Relaxed structures: PbTiO3/K0.5Na0.5TaO3 on K0.5Na0.5TaO3(001)

Each layer is strained to the substrate's lattice, and an alloy is one ordered cell. In a superlattice, the layers' middles were held while the interfaces relaxed.

A superlattice of the two layers (K5Na6O72Pb13Ta11Ti13), relaxed in r2SCAN:
120
Lattice="5.567 0 0 0 5.567 0 0 0 47.424" pbc="T T T"
O 4.232 1.426 0.018
O 4.23 4.141 0.033
Ta 5.502 0.001 0.075
Ti 2.68 2.785 0.099
O 0.039 0.02 2.014
K 2.766 0 1.99
O 2.775 2.769 2
Na 5.427 2.782 1.992
Ta 5.544 0.002 4.009
O 1.367 1.416 4.028
O 4.176 1.385 3.981
Ta 2.753 2.787 3.972
O 4.219 4.136 3.951
O 1.408 4.191 3.997
K 2.776 0.003 5.971
O 2.826 2.803 5.97
Na 5.529 2.79 5.973
O 5.544 5.536 5.974
O 1.344 1.44 7.917
Ta 0 0 7.954
O 4.151 1.368 7.952
Ta 2.784 2.784 7.954
O 4.223 4.127 7.991
O 1.416 4.199 7.956
O 0.02 0.033 9.942
Na 0.003 2.78 9.942
O 2.754 2.761 9.942
K 2.786 5.564 9.942
Ta 0 0 11.931
O 4.151 1.368 11.933
Ta 2.784 2.784 11.931
O 4.223 4.127 11.894
O 1.416 4.199 11.929
O 1.344 1.44 11.968
K 2.781 0.003 13.919
O 2.813 2.806 13.919
Na 5.564 2.787 13.919
O 5.547 5.534 13.919
O 1.397 1.389 15.854
O 4.209 1.431 15.909
Ta 2.786 2.776 15.904
O 1.357 4.146 15.9
O 4.163 4.19 15.949
Ta 0.006 5.559 15.906
O 0.042 0.065 17.89
Na 0.005 2.717 17.878
O 2.723 2.767 17.891
K 2.792 5.551 17.869
O 4.317 4.05 19.784
O 4.058 1.287 19.869
O 1.239 1.561 19.931
Ta 2.774 2.731 19.878
O 1.543 4.338 19.905
Ta 5.564 5.519 19.88
O 5.509 0.001 21.845
O 2.865 2.892 21.846
Na 5.533 2.609 21.985
Pb 2.774 5.407 22.043
O 1.4 1.433 23.753
O 4.203 1.47 23.846
Ti 2.778 2.642 23.819
O 1.394 4.232 23.776
Ti 5.561 5.447 23.816
O 4.132 4.273 23.869
O 0.072 0.101 25.79
Pb 5.557 2.543 25.765
O 2.72 2.87 25.789
Pb 2.763 5.325 25.813
O 4.201 1.467 27.709
O 4.157 4.248 27.706
O 1.379 1.463 27.827
Ti 2.785 2.657 27.764
O 1.412 4.25 27.819
Ti 5.557 5.445 27.764
O 5.471 0.067 29.73
Pb 0.001 2.618 29.732
O 2.885 2.854 29.73
Pb 2.773 5.401 29.739
O 1.384 1.399 31.613
O 1.399 4.183 31.613
Ti 0 0 31.7
Ti 2.784 2.784 31.7
O 4.168 1.384 31.787
O 4.183 4.168 31.787
O 0.12 0 33.666
O 2.663 2.784 33.666
Pb 5.563 2.782 33.666
Pb 2.788 5.565 33.666
O 4.168 1.384 35.544
O 4.183 4.168 35.544
Ti 0 0 35.631
Ti 2.784 2.784 35.631
O 1.384 1.399 35.718
O 1.399 4.183 35.718
Pb 2.779 0.002 37.597
O 5.447 0 37.597
Pb 0.004 2.785 37.597
O 2.904 2.783 37.597
Ti 5.464 0.005 39.55
O 1.466 1.367 39.499
O 1.453 4.182 39.498
O 4.25 1.409 39.605
Ti 2.692 2.789 39.563
O 4.239 4.165 39.613
O 0.136 0.003 41.53
Pb 2.573 0.021 41.525
O 2.849 2.77 41.524
Pb 5.327 2.793 41.524
Ti 5.454 0.002 43.469
O 1.481 1.358 43.521
O 4.261 1.407 43.481
Ti 2.657 2.79 43.529
O 1.474 4.2 43.513
O 4.257 4.158 43.469
Pb 2.586 0.009 45.431
O 2.902 2.789 45.457
Pb 5.333 2.787 45.466
O 0.075 5.557 45.463
O 1.45 1.381 47.395
O 1.443 4.177 47.417
